Relaxed structures from a DFT study of these cases:
- aniline adsorbed on α-cristobalite SiO2(101) with 4.9 Cl per nm²
- the reaction Cl* + aniline → NHPh* + HCl on α-cristobalite SiO2(101) with 4.9 Cl per nm²
- the reaction aniline → NHPh* + H* (by N-H scission, opening one of the surface's Si-O bonds) on α-cristobalite SiO2(101) with 4.9 Cl per nm²

They can include metastable forms and reference structures, such as a clean host or a free molecule. Learned potentials proposed many of the starting structures, and made any amorphous part.

A slab (C6Cl8H15NO56Si32), relaxed in r2SCAN+rVV10 with the first 40 atoms held:
118
Lattice="12.8567 0 0 -2.0524 12.6918 0 0 0 30" pbc="T T F"
H 7.08 2.814 6
H 3.353 5.987 6
H -0.375 9.16 6
H 8.755 12.333 6
H 1.73 0.184 6.474
H 10.859 3.357 6.474
H 7.132 6.53 6.474
H 3.405 9.703 6.474
O 5.86 1.102 7.332
O 2.133 4.275 7.332
O 11.262 7.448 7.332
O 7.535 10.621 7.332
Si 6.589 2.542 7.355
Si 2.862 5.715 7.355
Si -0.866 8.888 7.355
Si 8.264 12.061 7.355
Si 2.254 0.294 7.843
O 9.266 0.518 7.774
Si 11.383 3.467 7.843
O 5.539 3.691 7.774
Si 7.656 6.64 7.843
O 1.812 6.864 7.774
Si 3.929 9.813 7.843
O 10.942 10.037 7.774
O 0 2.816 7.898
O 9.129 5.989 7.898
O 5.402 9.162 7.898
O 1.675 12.335 7.898
Si 5.232 0.017 8.345
O 2.383 1.84 8.29
Si 1.505 3.19 8.345
O 11.512 5.013 8.29
Si 10.634 6.363 8.345
O 7.785 8.186 8.29
Si 6.907 9.536 8.345
O 4.058 11.358 8.29
O 7.806 2.577 8.414
O 4.078 5.75 8.414
O 0.351 8.923 8.414
O 9.48 12.096 8.414
Si 9.104 1.718 8.846
Si 5.375 4.892 8.842
Si 1.648 8.064 8.843
Si 10.778 11.238 8.843
O 10.406 2.675 8.866
O 6.679 5.847 8.866
O 2.953 9.02 8.866
O -0.774 12.191 8.865
O 5.259 0.644 9.836
O 1.546 3.84 9.826
O 10.664 6.989 9.835
O 6.944 10.16 9.838
O 8.915 1.114 10.33
O 5.172 4.284 10.32
O 1.448 7.459 10.324
O 10.575 10.635 10.325
Si 4.765 0.382 11.348
O 0.32 2.101 11.299
Si 1.038 3.547 11.33
Si 10.169 6.728 11.348
Si 6.446 9.899 11.349
O 9.428 5.295 11.389
O 5.711 8.463 11.389
O 2 11.627 11.397
O 11.055 0.624 11.814
Si 9.58 1.274 11.798
O 3.72 1.526 11.789
O 7.309 3.778 11.79
Si 5.835 4.44 11.785
O -0.014 4.685 11.787
O 3.587 6.954 11.796
Si 2.108 7.606 11.791
O 9.131 7.888 11.776
O -0.139 10.133 11.788
Si -1.612 10.797 11.788
O 5.401 11.053 11.777
O 9.71 2.831 12.203
O 5.989 5.996 12.19
O 2.253 9.16 12.207
O -1.459 12.35 12.192
Si 12.553 0.994 12.297
Si 8.79 4.145 12.319
Si 5.072 7.313 12.316
Si 1.344 10.483 12.322
O 6.024 0.459 12.357
O 2.278 3.603 12.364
O 11.421 6.785 12.364
O 7.689 9.964 12.378
O 8.623 0.503 12.844
Si 3.564 2.751 12.835
O 4.881 3.68 12.834
Si -0.162 5.91 12.835
O 1.163 6.829 12.835
Si 8.981 9.107 12.827
O 10.302 10.025 12.841
Si 5.247 12.282 12.815
Cl 12.576 1.714 14.172
Cl 8.705 4.758 14.244
Cl 5.008 7.921 14.246
Cl 1.264 11.096 14.248
Cl 3.315 2.079 14.718
Cl -0.45 5.247 14.714
Cl 8.711 8.387 14.698
Cl 4.943 11.594 14.695
H 7.508 11.524 15.313
H 8.93 1.152 15.625
N 8.464 11.717 15.57
H 8.933 10.891 15.909
C 10.699 0.165 16.345
C 9.809 1.24 16.255
C 10.059 2.416 16.945
H 9.358 3.238 16.86
C 11.829 0.294 17.16
H 10.475 12.159 17.236
C 11.194 2.551 17.736
C 12.072 1.477 17.842
H 11.386 3.474 18.27
H 0.101 1.56 18.46

A slab (C6Cl8H15NO56Si32), relaxed in r2SCAN+rVV10 with the first 40 atoms held:
118
Lattice="12.8567 0 0 -2.0524 12.6918 0 0 0 30" pbc="T T F"
H 7.08 2.814 6
H 3.353 5.987 6
H -0.375 9.16 6
H 8.755 12.333 6
H 1.73 0.184 6.474
H 10.859 3.357 6.474
H 7.132 6.53 6.474
H 3.405 9.703 6.474
O 5.86 1.102 7.332
O 2.133 4.275 7.332
O 11.262 7.448 7.332
O 7.535 10.621 7.332
Si 6.589 2.542 7.355
Si 2.862 5.715 7.355
Si -0.866 8.888 7.355
Si 8.264 12.061 7.355
Si 2.254 0.294 7.843
O 9.266 0.518 7.774
Si 11.383 3.467 7.843
O 5.539 3.691 7.774
Si 7.656 6.64 7.843
O 1.812 6.864 7.774
Si 3.929 9.813 7.843
O 10.942 10.037 7.774
O 0 2.816 7.898
O 9.129 5.989 7.898
O 5.402 9.162 7.898
O 1.675 12.335 7.898
Si 5.232 0.017 8.345
O 2.383 1.84 8.29
Si 1.505 3.19 8.345
O 11.512 5.013 8.29
Si 10.634 6.363 8.345
O 7.785 8.186 8.29
Si 6.907 9.536 8.345
O 4.058 11.358 8.29
O 7.806 2.577 8.414
O 4.078 5.75 8.414
O 0.351 8.923 8.414
O 9.48 12.096 8.414
Si 9.104 1.718 8.845
Si 5.376 4.892 8.842
Si 1.649 8.065 8.842
Si 10.778 11.237 8.845
O 10.406 2.675 8.866
O 6.679 5.847 8.866
O 2.953 9.02 8.866
O -0.774 12.191 8.865
O 5.26 0.642 9.836
O 1.548 3.847 9.824
O 10.662 6.982 9.838
O 6.943 10.162 9.835
O 8.909 1.113 10.328
O 5.178 4.286 10.322
O 1.448 7.462 10.323
O 10.577 10.638 10.328
Si 4.767 0.383 11.35
O 0.31 2.107 11.278
Si 1.033 3.551 11.325
Si 6.449 9.906 11.348
O 9.421 5.307 11.417
Si 10.17 6.736 11.353
O 5.72 8.469 11.398
O 1.998 11.631 11.402
O 11.05 0.621 11.808
Si 9.576 1.275 11.793
O 3.723 1.531 11.786
O 7.305 3.782 11.811
Si 5.831 4.444 11.791
O -0.016 4.689 11.785
O 3.591 6.963 11.788
Si 2.112 7.612 11.788
O 9.14 7.905 11.772
O -0.142 10.14 11.796
Si -1.614 10.806 11.793
O 5.404 11.062 11.77
O 9.711 2.832 12.197
O 5.987 6 12.196
O 2.25 9.165 12.208
O -1.46 12.362 12.187
Si 12.549 1.003 12.282
Si 8.789 4.144 12.332
Si 5.073 7.319 12.321
Si 1.341 10.489 12.328
O 6.026 0.462 12.36
O 2.269 3.598 12.363
O 11.425 6.793 12.365
O 7.696 9.983 12.37
O 8.623 0.51 12.848
Si 3.558 2.751 12.836
O 4.87 3.688 12.836
Si -0.157 5.917 12.831
O 1.17 6.83 12.832
Si 8.979 9.117 12.83
Si 5.248 12.281 12.818
O 10.295 10.045 12.85
Cl 12.559 1.739 14.151
Cl 4.996 7.922 14.249
Cl 8.72 4.721 14.273
Cl 1.261 11.099 14.254
Cl 3.303 2.072 14.715
Cl -0.439 5.264 14.716
Cl 8.689 8.405 14.694
Cl 4.963 11.592 14.695
H 8.103 11.503 15.482
H 8.773 0.775 15.612
H 10.352 10.556 15.838
C 8.843 12.055 16.053
C 10.109 11.525 16.257
N 9.298 1.154 16.384
H 9.228 2.156 16.451
C 10.563 0.621 16.572
C -1.79 12.226 16.984
H -0.803 11.809 17.138
C 11.521 1.313 17.321
C -0.074 0.773 17.519
H 11.27 2.282 17.74
H 0.656 1.331 18.094

A slab (C6Cl8H15NO56Si32), relaxed in r2SCAN+rVV10 with the first 40 atoms held:
118
Lattice="12.8567 0 0 -2.0524 12.6918 0 0 0 30" pbc="T T F"
H 7.08 2.814 6
H 3.353 5.987 6
H -0.375 9.16 6
H 8.755 12.333 6
H 1.73 0.184 6.474
H 10.859 3.357 6.474
H 7.132 6.53 6.474
H 3.405 9.703 6.474
O 5.86 1.102 7.332
O 2.133 4.275 7.332
O 11.262 7.448 7.332
O 7.535 10.621 7.332
Si 6.589 2.542 7.355
Si 2.862 5.715 7.355
Si -0.866 8.888 7.355
Si 8.264 12.061 7.355
Si 2.254 0.294 7.843
O 9.266 0.518 7.774
Si 11.383 3.467 7.843
O 5.539 3.691 7.774
Si 7.656 6.64 7.843
O 1.812 6.864 7.774
Si 3.929 9.813 7.843
O 10.942 10.037 7.774
O 0 2.816 7.898
O 9.129 5.989 7.898
O 5.402 9.162 7.898
O 1.675 12.335 7.898
Si 5.232 0.017 8.345
O 2.383 1.84 8.29
Si 1.505 3.19 8.345
O 11.512 5.013 8.29
Si 10.634 6.363 8.345
O 7.785 8.186 8.29
Si 6.907 9.536 8.345
O 4.058 11.358 8.29
O 7.806 2.577 8.414
O 4.078 5.75 8.414
O 0.351 8.923 8.414
O 9.48 12.096 8.414
Si 9.103 1.718 8.842
Si 5.376 4.892 8.844
Si 1.649 8.064 8.845
Si 10.777 11.238 8.843
O 10.407 2.674 8.867
O 6.681 5.845 8.865
O 2.951 9.021 8.865
O -0.775 12.193 8.866
O 5.268 0.64 9.836
O 1.537 3.815 9.838
O 10.665 6.989 9.836
O 6.946 10.186 9.826
O 8.902 1.113 10.322
O 5.174 4.293 10.328
O 1.454 7.456 10.326
O 10.578 10.631 10.323
Si 4.771 0.378 11.346
Si 10.171 6.725 11.349
O 5.722 8.445 11.3
Si 6.44 9.892 11.331
O 0.314 2.116 11.392
Si 1.044 3.554 11.351
O 9.454 5.28 11.39
O 1.972 11.641 11.391
O 11.043 0.611 11.79
Si 9.565 1.262 11.788
O 3.734 1.541 11.769
O 7.315 3.79 11.79
Si 5.843 4.456 11.792
O 0.003 4.707 11.789
O 3.596 6.963 11.797
Si 2.123 7.617 11.79
O 9.125 7.87 11.786
O -0.146 10.125 11.8
Si -1.621 10.784 11.79
O 5.389 11.029 11.791
O 9.708 2.816 12.204
O 5.991 6.007 12.202
O 2.262 9.175 12.189
O -1.468 12.34 12.198
Si 12.526 0.967 12.318
Si 8.8 4.14 12.32
Si 5.088 7.34 12.294
Si 1.34 10.487 12.318
O 6.02 0.437 12.366
O 2.293 3.618 12.374
O 11.424 6.797 12.365
O 7.682 9.947 12.362
O 8.621 0.485 12.832
Si 3.582 2.758 12.818
O 4.899 3.68 12.845
Si -0.15 5.936 12.827
O 1.165 6.86 12.842
Si 8.964 9.091 12.837
O 10.281 10.022 12.837
Si 5.245 12.258 12.834
Cl 12.454 1.578 14.246
Cl 8.72 4.756 14.244
Cl 5.08 8.066 14.168
Cl 1.273 11.085 14.249
Cl 3.311 2.034 14.69
Cl -0.441 5.254 14.71
Cl 8.695 8.413 14.713
Cl 4.968 11.61 14.721
H 2.899 4.47 15.488
N 2.985 5.466 15.621
H 5.324 4.231 15.79
H 2.101 5.885 15.865
C 5.265 5.147 16.37
C 4.066 5.869 16.396
H 7.294 5.036 17.029
C 6.376 5.61 17.059
C 4.009 7.05 17.143
H 3.084 7.618 17.171
C 6.323 6.797 17.782
C 5.129 7.509 17.819
H 7.195 7.156 18.315
H 5.067 8.432 18.384

A slab (C6Cl8H15NO56Si32), relaxed in r2SCAN+rVV10 with the first 40 atoms held:
118
Lattice="12.8567 0 0 -2.0524 12.6918 0 0 0 30" pbc="T T F"
H 7.08 2.814 6
H 3.353 5.987 6
H -0.375 9.16 6
H 8.755 12.333 6
H 1.73 0.184 6.474
H 10.859 3.357 6.474
H 7.132 6.53 6.474
H 3.405 9.703 6.474
O 5.86 1.102 7.332
O 2.133 4.275 7.332
O 11.262 7.448 7.332
O 7.535 10.621 7.332
Si 6.589 2.542 7.355
Si 2.862 5.715 7.355
Si -0.866 8.888 7.355
Si 8.264 12.061 7.355
Si 2.254 0.294 7.843
O 9.266 0.518 7.774
Si 11.383 3.467 7.843
O 5.539 3.691 7.774
Si 7.656 6.64 7.843
O 1.812 6.864 7.774
Si 3.929 9.813 7.843
O 10.942 10.037 7.774
O 0 2.816 7.898
O 9.129 5.989 7.898
O 5.402 9.162 7.898
O 1.675 12.335 7.898
Si 5.232 0.017 8.345
O 2.383 1.84 8.29
Si 1.505 3.19 8.345
O 11.512 5.013 8.29
Si 10.634 6.363 8.345
O 7.785 8.186 8.29
Si 6.907 9.536 8.345
O 4.058 11.358 8.29
O 7.806 2.577 8.414
O 4.078 5.75 8.414
O 0.351 8.923 8.414
O 9.48 12.096 8.414
Si 9.104 1.718 8.846
Si 5.375 4.892 8.841
Si 1.649 8.064 8.843
Si 10.778 11.238 8.843
O 10.406 2.675 8.866
O 6.68 5.847 8.866
O 2.953 9.02 8.866
O -0.774 12.191 8.866
O 5.257 0.644 9.835
O 1.548 3.841 9.826
O 10.664 6.988 9.836
O 6.943 10.16 9.838
O 8.918 1.116 10.332
O 5.172 4.285 10.32
O 1.449 7.461 10.325
O 10.575 10.633 10.324
Si 4.764 0.385 11.348
O 0.316 2.106 11.297
Si 1.037 3.55 11.329
Si 10.169 6.732 11.349
Si 6.445 9.903 11.35
O 9.426 5.301 11.396
O 5.709 8.468 11.393
O 2.001 11.63 11.403
O 11.055 0.626 11.822
Si 9.581 1.278 11.8
O 3.719 1.53 11.788
O 7.307 3.78 11.792
Si 5.834 4.443 11.784
O -0.014 4.69 11.782
O 3.587 6.957 11.799
Si 2.108 7.609 11.793
O 9.133 7.895 11.775
O -0.138 10.133 11.786
Si -1.611 10.799 11.785
O 5.402 11.059 11.777
O 9.71 2.834 12.205
O 5.989 5.999 12.189
O 2.253 9.162 12.21
O -1.455 12.353 12.182
Si 12.557 0.995 12.296
Si 8.788 4.148 12.321
Si 5.072 7.315 12.318
Si 1.342 10.485 12.324
O 6.025 0.467 12.354
O 2.274 3.604 12.366
O 11.421 6.789 12.365
O 7.688 9.968 12.379
O 8.623 0.508 12.846
Si 3.563 2.755 12.835
O 4.878 3.686 12.833
Si -0.162 5.913 12.833
O 1.162 6.832 12.837
Si 8.982 9.113 12.827
O 10.301 10.032 12.842
Si 5.246 12.287 12.813
Cl -0.262 1.708 14.173
Cl 8.698 4.756 14.247
Cl 5.01 7.921 14.248
Cl 1.255 11.095 14.25
Cl 3.321 2.081 14.717
Cl -0.452 5.242 14.71
Cl 8.713 8.387 14.696
Cl 4.933 11.603 14.693
H 7.447 11.585 15.34
H 9.006 1.245 15.62
N 8.411 11.718 15.609
H 8.819 10.869 15.968
C 9.891 1.294 16.246
C 10.716 0.169 16.358
H 9.569 3.331 16.804
C 10.215 2.468 16.908
C 11.853 0.247 17.169
H 10.448 12.073 17.26
C 11.361 2.551 17.693
C 12.17 1.427 17.823
H 11.612 3.473 18.202
H 0.205 1.469 18.439

A slab (C6Cl8H15NO56Si32), relaxed in r2SCAN+rVV10 with the first 40 atoms held:
118
Lattice="12.8567 0 0 -2.0524 12.6918 0 0 0 30" pbc="T T F"
H 7.08 2.814 6
H 3.353 5.987 6
H -0.375 9.16 6
H 8.755 12.333 6
H 1.73 0.184 6.474
H 10.859 3.357 6.474
H 7.132 6.53 6.474
H 3.405 9.703 6.474
O 5.86 1.102 7.332
O 2.133 4.275 7.332
O 11.262 7.448 7.332
O 7.535 10.621 7.332
Si 6.589 2.542 7.355
Si 2.862 5.715 7.355
Si -0.866 8.888 7.355
Si 8.264 12.061 7.355
Si 2.254 0.294 7.843
O 9.266 0.518 7.774
Si 11.383 3.467 7.843
O 5.539 3.691 7.774
Si 7.656 6.64 7.843
O 1.812 6.864 7.774
Si 3.929 9.813 7.843
O 10.942 10.037 7.774
O 0 2.816 7.898
O 9.129 5.989 7.898
O 5.402 9.162 7.898
O 1.675 12.335 7.898
Si 5.232 0.017 8.345
O 2.383 1.84 8.29
Si 1.505 3.19 8.345
O 11.512 5.013 8.29
Si 10.634 6.363 8.345
O 7.785 8.186 8.29
Si 6.907 9.536 8.345
O 4.058 11.358 8.29
O 7.806 2.577 8.414
O 4.078 5.75 8.414
O 0.351 8.923 8.414
O 9.48 12.096 8.414
Si 9.103 1.719 8.843
Si 5.375 4.892 8.843
Si 1.649 8.064 8.846
Si 10.778 11.237 8.841
O 10.408 2.673 8.866
O 6.679 5.848 8.866
O 2.953 9.02 8.865
O -0.775 12.192 8.866
O 5.267 0.663 9.828
O 1.546 3.806 9.834
O 10.665 6.99 9.837
O 6.938 10.165 9.834
O 8.902 1.117 10.324
O 5.175 4.287 10.323
O 1.451 7.478 10.335
O 10.579 10.626 10.321
Si 4.767 0.395 11.338
Si 1.039 3.582 11.348
Si 6.447 9.91 11.349
O 1.995 11.638 11.339
O 0.29 2.154 11.427
O 9.43 5.303 11.393
Si 10.176 6.734 11.353
O 5.724 8.469 11.399
O 0.016 4.765 11.726
O 11.039 0.617 11.794
Si 9.566 1.279 11.789
O 3.718 1.533 11.791
O 7.315 3.787 11.794
Si 5.839 4.444 11.788
O 3.587 6.977 11.806
Si 2.107 7.624 11.806
O 9.137 7.897 11.782
O -0.137 10.144 11.804
Si -1.612 10.803 11.782
O 5.403 11.06 11.782
O 9.716 2.834 12.194
O 5.984 6 12.194
O 2.255 9.183 12.223
O -1.462 12.361 12.165
Si 12.521 0.978 12.328
Si 8.797 4.151 12.321
Si 5.075 7.322 12.324
Si 1.355 10.514 12.293
O 6.013 0.447 12.364
O 2.294 3.638 12.362
O 11.414 6.797 12.379
O 7.704 9.986 12.36
O 8.614 0.517 12.84
Si 3.565 2.764 12.834
O 4.893 3.675 12.838
Si -0.157 5.935 12.841
Si 8.982 9.12 12.824
O 10.302 10.045 12.849
Si 5.245 12.282 12.831
O 1.164 6.859 12.857
Cl 8.719 4.757 14.249
Cl 1.306 11.219 14.196
Cl 12.445 1.503 14.276
Cl 5.02 7.928 14.254
Cl -0.422 5.08 14.638
Cl 3.279 2.103 14.715
Cl 8.683 8.447 14.708
Cl 4.97 11.597 14.707
H -0.22 9.258 14.784
N -0.571 8.414 15.212
H 2.078 8.511 15.284
H 11.314 8.516 15.465
C 1.634 7.994 16.127
C 0.241 7.91 16.228
H 3.519 7.477 16.99
C 2.442 7.404 17.087
C -0.315 7.229 17.314
H 11.462 7.156 17.398
C 1.886 6.716 18.16
C 0.502 6.637 18.265
H 2.52 6.252 18.904
H 0.051 6.108 19.097

A slab (C6Cl8H15NO56Si32), relaxed in r2SCAN+rVV10 with the first 40 atoms held:
118
Lattice="12.8567 0 0 -2.0524 12.6918 0 0 0 30" pbc="T T F"
H 7.08 2.814 6
H 3.353 5.987 6
H -0.375 9.16 6
H 8.755 12.333 6
H 1.73 0.184 6.474
H 10.859 3.357 6.474
H 7.132 6.53 6.474
H 3.405 9.703 6.474
O 5.86 1.102 7.332
O 2.133 4.275 7.332
O 11.262 7.448 7.332
O 7.535 10.621 7.332
Si 6.589 2.542 7.355
Si 2.862 5.715 7.355
Si -0.866 8.888 7.355
Si 8.264 12.061 7.355
Si 2.254 0.294 7.843
O 9.266 0.518 7.774
Si 11.383 3.467 7.843
O 5.539 3.691 7.774
Si 7.656 6.64 7.843
O 1.812 6.864 7.774
Si 3.929 9.813 7.843
O 10.942 10.037 7.774
O 0 2.816 7.898
O 9.129 5.989 7.898
O 5.402 9.162 7.898
O 1.675 12.335 7.898
Si 5.232 0.017 8.345
O 2.383 1.84 8.29
Si 1.505 3.19 8.345
O 11.512 5.013 8.29
Si 10.634 6.363 8.345
O 7.785 8.186 8.29
Si 6.907 9.536 8.345
O 4.058 11.358 8.29
O 7.806 2.577 8.414
O 4.078 5.75 8.414
O 0.351 8.923 8.414
O 9.48 12.096 8.414
Si 9.105 1.718 8.846
Si 5.375 4.892 8.841
Si 1.648 8.064 8.843
Si 10.778 11.238 8.843
O 10.406 2.676 8.866
O 6.679 5.847 8.866
O 2.953 9.02 8.866
O -0.773 12.191 8.865
O 5.258 0.644 9.835
O 1.544 3.836 9.829
O 10.662 6.989 9.835
O 6.943 10.16 9.838
O 8.919 1.114 10.331
O 5.173 4.284 10.319
O 1.447 7.458 10.322
O 10.575 10.637 10.325
Si 4.759 0.381 11.345
O 0.316 2.098 11.307
Si 1.034 3.544 11.333
Si 10.167 6.725 11.348
Si 6.442 9.897 11.347
O 9.43 5.29 11.389
O 5.71 8.461 11.385
O 1.993 11.627 11.391
O 11.052 0.623 11.828
Si 9.578 1.272 11.801
O 3.715 1.526 11.784
O 7.307 3.778 11.793
Si 5.834 4.44 11.785
O -0.015 4.684 11.788
O 3.585 6.954 11.795
Si 2.107 7.606 11.79
O 9.125 7.881 11.779
O -0.141 10.131 11.789
Si -1.615 10.796 11.79
O 5.396 11.051 11.774
O 9.706 2.828 12.211
O 5.986 5.995 12.192
O 2.251 9.161 12.205
O -1.462 12.347 12.199
Si 12.552 0.991 12.309
Si 8.789 4.144 12.321
Si 5.07 7.312 12.315
Si 1.341 10.483 12.32
O 6.016 0.456 12.358
O 2.275 3.601 12.367
O 11.419 6.785 12.363
O 7.686 9.962 12.378
O 8.615 0.499 12.841
Si 3.562 2.749 12.834
O 4.878 3.679 12.831
Si -0.163 5.91 12.835
O 1.161 6.83 12.834
Si 8.977 9.103 12.825
O 10.298 10.018 12.838
Si 5.239 12.278 12.813
Cl -0.269 1.714 14.184
Cl 8.705 4.763 14.245
Cl 5.007 7.924 14.243
Cl 1.266 11.098 14.245
Cl 3.322 2.073 14.716
Cl -0.452 5.252 14.715
Cl 8.707 8.396 14.702
Cl 4.943 11.591 14.693
H 7.532 11.637 15.088
N 8.466 11.8 15.433
H 8.959 1.257 15.475
H 8.888 10.947 15.767
C 9.768 1.284 16.197
C 10.636 0.191 16.298
H 9.27 3.238 16.904
C 9.953 2.402 16.997
C 11.68 0.246 17.228
H 10.308 12.097 17.311
C 10.999 2.458 17.913
C 11.857 1.369 18.021
H 11.137 3.332 18.536
H -0.184 1.39 18.734

A slab (C6Cl7H14NO56Si32), relaxed in r2SCAN+rVV10 with the first 40 atoms held:
116
Lattice="12.8567 0 0 -2.0524 12.6918 0 0 0 30" pbc="T T F"
H 7.08 2.814 6
H 3.353 5.987 6
H -0.375 9.16 6
H 8.755 12.333 6
H 1.73 0.184 6.474
H 10.859 3.357 6.474
H 7.132 6.53 6.474
H 3.405 9.703 6.474
O 5.86 1.102 7.332
O 2.133 4.275 7.332
O 11.262 7.448 7.332
O 7.535 10.621 7.332
Si 6.589 2.542 7.355
Si 2.862 5.715 7.355
Si -0.866 8.888 7.355
Si 8.264 12.061 7.355
Si 2.254 0.295 7.843
O 9.267 0.518 7.774
Si 11.383 3.467 7.843
O 5.539 3.691 7.774
Si 7.656 6.64 7.843
O 1.812 6.864 7.774
Si 3.929 9.813 7.843
O 10.941 10.037 7.774
O 0 2.816 7.898
O 9.129 5.989 7.898
O 5.402 9.162 7.898
O 1.675 12.335 7.898
Si 5.232 0.017 8.345
O 2.383 1.84 8.29
Si 1.505 3.19 8.345
O 11.512 5.013 8.29
Si 10.634 6.363 8.345
O 7.785 8.186 8.29
Si 6.907 9.536 8.345
O 4.058 11.358 8.29
O 7.806 2.577 8.414
O 4.078 5.75 8.414
O 0.351 8.923 8.414
O 9.481 12.096 8.414
Si 9.104 1.719 8.842
Si 5.377 4.892 8.843
Si 1.648 8.064 8.844
Si 10.778 11.237 8.845
O 10.408 2.674 8.866
O 6.68 5.848 8.865
O 2.951 9.021 8.865
O -0.775 12.194 8.866
O 5.265 0.637 9.838
O 1.533 3.827 9.832
O 10.655 7.012 9.821
O 6.943 10.164 9.834
O 8.911 1.116 10.326
O 5.192 4.285 10.325
O 1.45 7.455 10.322
O 10.583 10.641 10.332
Si 10.217 6.745 11.349
Si 4.796 0.371 11.358
O 0.377 2.085 11.378
Si 1.068 3.546 11.351
O 9.516 5.29 11.404
O 5.748 8.461 11.406
Si 6.471 9.901 11.354
O 2.035 11.615 11.419
O 11.069 0.619 11.776
Si 9.59 1.271 11.784
O 3.744 1.511 11.802
O 7.359 3.809 11.777
Si 5.872 4.442 11.784
O -0.006 4.641 11.838
O 3.613 6.957 11.756
Si 2.125 7.587 11.786
O 9.147 7.863 11.808
O -0.117 10.134 11.775
Si -1.599 10.776 11.794
O 5.427 11.05 11.795
O 9.743 2.822 12.2
O 6.003 5.994 12.203
O 2.262 9.14 12.214
O -1.459 12.326 12.232
Si 12.553 0.963 12.304
O 2.339 3.624 12.346
Si 8.842 4.152 12.317
O 11.511 6.848 12.297
Si 5.084 7.312 12.316
Si 1.363 10.468 12.325
O 6.06 0.459 12.358
O 7.735 9.977 12.355
O 8.657 0.499 12.845
Si 3.606 2.751 12.83
O 4.941 3.652 12.834
O 1.21 6.789 12.835
Si 8.994 9.092 12.847
Si 5.277 12.277 12.836
Si -0.147 5.903 12.85
O 10.328 9.998 12.851
Cl 12.462 1.616 14.231
Cl 8.772 4.751 14.248
Cl 4.973 7.909 14.244
Cl 1.26 11.061 14.26
N -0.484 5.323 14.404
H -0.639 4.332 14.519
Cl 3.31 2.094 14.714
H -0.085 7.953 14.716
Cl 8.681 8.432 14.722
Cl 4.985 11.606 14.715
C -0.869 6.102 15.503
C -0.613 7.476 15.534
H 11.127 4.447 16.571
C 11.333 5.513 16.588
C -1.017 8.239 16.62
H -0.812 9.302 16.622
C 10.935 6.284 17.67
C 11.18 7.652 17.693
H 10.425 5.808 18.499
H 10.866 8.252 18.538
